Relaxed structures: I-42m Ag2ZnSnS4(001) on I-4 Cu2ZnSnS4(001)

2 cells of Ag2ZnSnS4(001) on 2 of Cu2ZnSnS4(001), with [1-10] along [110]; the film is strained by −1.0% and −1.0% in the plane and +1.2% along its normal. The learned potential PET-MAD placed the film on the substrate, for up to three pairs of terminations. DFT then relaxed up to 6 Å on each side of the interface, with the rest of the substrate held and the rest of the film rigid, and the same atoms of each slab alone.

The interface (16 Ag, 20 Cu, 72 S, 18 Sn and 18 Zn atoms), relaxed in r2SCAN+rVV10:
144
Lattice="5.3958 5.3958 0 -5.3958 5.3958 0 0 0 64" pbc="T T F"
Cu 2.668 2.717 7.124
Zn 0.033 10.752 7.296
S -1.291 3.991 7.684
S 1.276 6.786 7.679
S 1.306 1.464 8.079
S -1.312 9.31 8.075
Cu -0.228 2.874 9.296
Sn -2.445 5.202 9.271
Sn 2.458 5.595 9.262
Cu 0.237 7.917 9.293
S -1.304 1.371 10.668
S 1.247 4.002 10.665
S -1.238 6.794 10.671
S 1.303 9.428 10.664
Zn 2.698 2.699 11.945
Zn -2.701 2.701 11.974
Cu 0.001 5.392 11.988
Cu 5.391 5.397 11.957
S -1.393 4.125 13.264
S 4.003 4.125 13.264
S -4.003 6.666 13.264
S 1.393 6.666 13.264
Sn 0 2.698 14.657
Cu -2.698 5.396 14.657
Cu 2.698 5.396 14.657
Sn 0 8.094 14.657
S -3.968 4.091 16.049
S 1.427 4.091 16.049
S -1.427 6.701 16.049
S 3.968 6.701 16.049
Zn 0 0 17.349
Cu -2.698 2.698 17.349
Cu 2.698 2.698 17.349
Zn 0 5.396 17.349
S 1.305 1.427 18.649
S -1.305 3.968 18.649
S 1.305 6.823 18.649
S -1.305 9.364 18.649
Cu 0 2.698 20.041
Sn -2.698 5.396 20.041
Sn 2.698 5.396 20.041
Cu 0 8.094 20.041
S -1.27 1.393 21.433
S 1.27 4.003 21.433
S -1.27 6.789 21.433
S 1.27 9.399 21.433
Cu 0 0 22.733
Zn -2.698 2.698 22.733
Zn 2.698 2.698 22.733
Cu 0 5.396 22.733
S -1.393 4.125 24.033
S 4.003 4.125 24.033
S -4.003 6.666 24.033
S 1.393 6.666 24.033
Sn 0 2.698 25.425
Cu -2.698 5.396 25.425
Cu 2.698 5.396 25.425
Sn 0 8.094 25.425
S -3.968 4.091 26.818
S 1.427 4.091 26.818
S -1.427 6.701 26.818
S 3.968 6.701 26.818
Zn 0 0 28.147
Cu -2.698 2.698 28.082
Cu 2.697 2.698 28.14
Zn 0 5.396 28.101
S -1.316 3.964 29.365
S 1.312 6.833 29.365
S 1.32 1.419 29.472
S -1.326 9.378 29.473
Cu -0.012 2.738 30.769
Sn -2.622 5.391 30.834
Sn 2.617 5.406 30.836
Cu 0 8.051 30.767
S -1.357 1.505 32.168
S 1.141 4.077 32.205
S -1.156 6.724 32.209
S 1.346 9.293 32.161
Ag 2.722 2.742 33.496
Zn -2.703 2.707 33.603
Ag -5.356 5.433 33.566
Cu -0.002 5.403 33.666
S -1.303 4.049 35.025
S 1.291 6.767 35.025
S 1.327 1.449 35.185
S -1.294 9.414 35.181
Zn -0.015 2.738 36.535
Sn -2.723 5.406 36.535
Sn 2.717 5.417 36.534
Zn 0.006 8.086 36.533
S 1.298 4.055 37.945
S -1.305 6.772 37.944
S -1.318 1.433 37.957
S 1.308 9.394 37.958
Ag -0.006 0.02 39.615
Ag -2.704 2.715 39.617
Ag 2.692 2.715 39.617
Ag -0.006 5.416 39.615
S -1.389 4.092 41.277
S 4.006 4.092 41.277
S -4.005 6.723 41.278
S 1.391 6.723 41.278
Sn 0.004 2.714 42.691
Zn -2.693 5.412 42.689
Zn 2.703 5.412 42.689
Sn 0.004 8.11 42.691
S -4.018 4.112 44.104
S 1.378 4.112 44.104
S -1.386 6.724 44.105
S 4.01 6.724 44.105
Ag -0.006 0.017 45.766
Ag -2.704 2.718 45.764
Ag 2.692 2.718 45.764
Ag -0.006 5.413 45.766
S 1.308 1.394 47.426
S -1.307 4.025 47.427
S 1.308 6.79 47.426
S -1.307 9.42 47.427
Zn 0.005 2.714 48.838
Sn -2.694 5.412 48.84
Sn 2.702 5.412 48.84
Zn 0.005 8.11 48.838
S -1.32 1.414 50.253
S 1.312 4.026 50.255
S -1.32 6.81 50.253
S 1.312 9.422 50.255
Ag -0.006 0.02 51.913
Ag -2.704 2.715 51.915
Ag 2.692 2.715 51.915
Ag -0.006 5.416 51.913
S -1.39 4.135 53.575
S 4.005 4.135 53.575
S -4.024 6.703 53.575
S 1.371 6.703 53.575
Sn -0.01 2.723 54.973
Zn -2.704 5.421 55.041
Zn 2.692 5.421 55.041
Sn -0.01 8.118 54.973
S -3.796 3.839 56.439
S 1.6 3.839 56.439
S -1.621 7.003 56.44
S 3.775 7.003 56.44
Ag -0.003 0.033 56.875
Ag -0.003 5.429 56.875

The strained slab of I-42m Ag2ZnSnS4(001) alone (16 Ag, 32 S, 8 Sn and 8 Zn atoms), relaxed in r2SCAN+rVV10:
64
Lattice="5.3958 5.3958 0 -5.3958 5.3958 0 0 0 35.84" pbc="T T F"
Ag -0.008 0.024 6.768
Ag -0.006 5.413 6.767
S 1.575 1.632 7.248
S -1.589 3.805 7.248
S 1.574 7.024 7.248
S -1.586 9.203 7.249
Zn -0.007 2.719 8.646
Zn -0.006 8.113 8.646
Sn -2.705 5.415 8.71
Sn 2.691 5.415 8.711
S -1.291 1.401 10.111
S 1.276 4.036 10.111
S -1.291 6.796 10.11
S 1.276 9.431 10.111
Ag -0.013 0.018 11.773
Ag -2.711 2.713 11.775
Ag 2.685 2.713 11.775
Ag -0.013 5.414 11.773
S -1.396 4.09 13.434
S 4 4.09 13.434
S -4.012 6.721 13.435
S 1.384 6.721 13.435
Sn -0.003 2.712 14.849
Zn -2.7 5.41 14.847
Zn 2.696 5.41 14.847
Sn -0.003 8.108 14.849
S -4.024 4.11 16.262
S 1.371 4.11 16.262
S -1.393 6.722 16.263
S 4.003 6.722 16.263
Ag -0.013 0.016 17.924
Ag -2.711 2.716 17.922
Ag 2.685 2.716 17.922
Ag -0.013 5.411 17.924
S 1.302 1.392 19.583
S -1.314 4.023 19.585
S 1.302 6.788 19.583
S -1.314 9.418 19.585
Zn -0.002 2.712 20.996
Sn -2.701 5.41 20.998
Sn 2.695 5.41 20.998
Zn -0.002 8.108 20.996
S -1.327 1.412 22.411
S 1.305 4.024 22.412
S -1.326 6.808 22.411
S 1.305 9.42 22.412
Ag -0.013 0.018 24.071
Ag -2.711 2.713 24.073
Ag 2.685 2.713 24.073
Ag -0.013 5.414 24.071
S -1.397 4.133 25.733
S 3.998 4.133 25.733
S -4.031 6.701 25.732
S 1.365 6.701 25.732
Sn -0.016 2.721 27.131
Sn -0.016 8.117 27.131
Zn -2.711 5.419 27.198
Zn 2.685 5.419 27.198
S -3.803 3.837 28.597
S 1.593 3.837 28.597
S -1.628 7.001 28.598
S 3.768 7.001 28.598
Ag -0.009 0.031 29.033
Ag -0.01 5.427 29.033

The interface (16 Ag, 20 Cu, 72 S, 18 Sn and 18 Zn atoms), relaxed in r2SCAN+rVV10:
144
Lattice="5.3958 5.3958 0 -5.3958 5.3958 0 0 0 64" pbc="T T F"
Sn -2.011 4.812 6.95
Cu -0.123 2.827 7.869
S 1.45 4.235 8.068
S 3.944 6.588 8.069
S -4.053 4.078 8.169
S -1.204 6.821 8.151
Zn 2.673 2.724 9.24
Cu 0.039 0.102 9.34
Zn 2.616 7.963 9.324
Cu -0.026 5.345 9.402
S 4.023 4.155 10.685
S -3.949 6.685 10.74
S -1.45 4.073 10.755
S 1.371 6.588 10.774
Sn 0.007 2.693 12.082
Cu -2.689 5.389 12.124
Cu 2.738 5.356 12.117
Sn -0.009 8.102 12.065
S -3.968 4.091 13.515
S 1.427 4.091 13.515
S -1.427 6.701 13.515
S 3.968 6.701 13.515
Zn 0 0 14.815
Cu -2.698 2.698 14.815
Cu 2.698 2.698 14.815
Zn 0 5.396 14.815
S 1.305 1.427 16.115
S -1.305 3.968 16.115
S 1.305 6.823 16.115
S -1.305 9.364 16.115
Cu 0 2.698 17.508
Sn -2.698 5.396 17.508
Sn 2.698 5.396 17.508
Cu 0 8.094 17.508
S -1.27 1.393 18.9
S 1.27 4.003 18.9
S -1.27 6.789 18.9
S 1.27 9.399 18.9
Cu 0 0 20.2
Zn -2.698 2.698 20.2
Zn 2.698 2.698 20.2
Cu 0 5.396 20.2
S -1.393 4.125 21.5
S 4.003 4.125 21.5
S -4.003 6.666 21.5
S 1.393 6.666 21.5
Sn 0 2.698 22.892
Cu -2.698 5.396 22.892
Cu 2.698 5.396 22.892
Sn 0 8.094 22.892
S -3.968 4.091 24.285
S 1.427 4.091 24.285
S -1.427 6.701 24.285
S 3.968 6.701 24.285
Zn 0 0 25.584
Cu -2.698 2.698 25.584
Cu 2.698 2.698 25.584
Zn 0 5.396 25.584
S 1.305 1.427 26.884
S -1.305 3.968 26.884
S 1.305 6.823 26.884
S -1.305 9.364 26.884
Cu 0 8.093 28.241
Cu 0 2.698 28.263
Sn -2.698 5.395 28.296
Sn 2.697 5.396 28.301
S -1.256 1.409 29.674
S 1.253 3.988 29.674
S -1.248 6.827 29.652
S 1.246 9.361 29.652
Zn -2.632 2.775 30.994
Cu -5.302 5.435 30.951
Cu -0.096 5.357 30.951
Zn -2.767 8.018 30.993
S 1.279 6.712 32.196
S -1.283 9.478 32.195
S -1.457 4.166 32.312
S -3.942 6.626 32.311
Ag -0.001 2.699 33.526
Sn 2.695 5.395 33.601
Cu -2.699 5.397 33.691
Ag -0.002 8.095 33.821
S -3.862 4.106 35.206
S -1.539 6.69 35.208
S -1.345 1.37 35.291
S 1.337 4.028 35.293
Zn -2.701 2.76 36.681
Sn -0.053 5.527 36.729
Zn -2.703 8.033 36.683
Sn 0.044 10.661 36.728
S 1.341 1.384 38.114
S -1.353 4.015 38.115
S 3.949 3.951 38.133
S 1.435 6.845 38.131
Ag -0.008 2.699 39.79
Ag -2.706 5.399 39.788
Ag 2.69 5.399 39.788
Ag -0.008 8.094 39.79
S 1.306 4.075 41.449
S 1.306 9.471 41.449
S -1.31 1.31 41.45
S -1.31 6.706 41.45
Sn -2.697 2.697 42.863
Zn -5.393 5.395 42.862
Zn 0.002 5.395 42.862
Sn -2.697 8.093 42.863
S 1.309 1.311 44.278
S -1.322 4.095 44.277
S 4.074 4.095 44.277
S 1.309 6.707 44.278
Ag -0.008 2.701 45.937
Ag -2.706 5.397 45.939
Ag 2.689 5.396 45.939
Ag -0.008 8.097 45.937
S -4.008 4.008 47.599
S 1.388 4.008 47.599
S -1.392 6.773 47.598
S 4.004 6.773 47.598
Zn -2.695 2.697 49.011
Sn -5.394 5.395 49.012
Sn 0.001 5.395 49.012
Zn -2.696 8.093 49.011
S 1.376 1.397 50.426
S -1.388 4.009 50.427
S 4.007 4.009 50.427
S 1.376 6.793 50.426
Ag -0.008 2.699 52.088
Ag -2.706 5.399 52.086
Ag 2.69 5.399 52.086
Ag -0.008 8.094 52.088
S -4.091 4.119 53.747
S 1.305 4.119 53.747
S -1.329 6.686 53.747
S 4.067 6.686 53.747
Sn 2.686 2.706 55.146
Sn 2.686 8.102 55.146
Zn -0.009 0.009 55.213
Zn -0.009 5.404 55.213
S 1.074 1.591 56.612
S -1.101 3.823 56.611
S 1.074 6.986 56.612
S -1.101 9.218 56.611
Ag -2.703 5.412 57.048
Ag 2.693 5.412 57.048
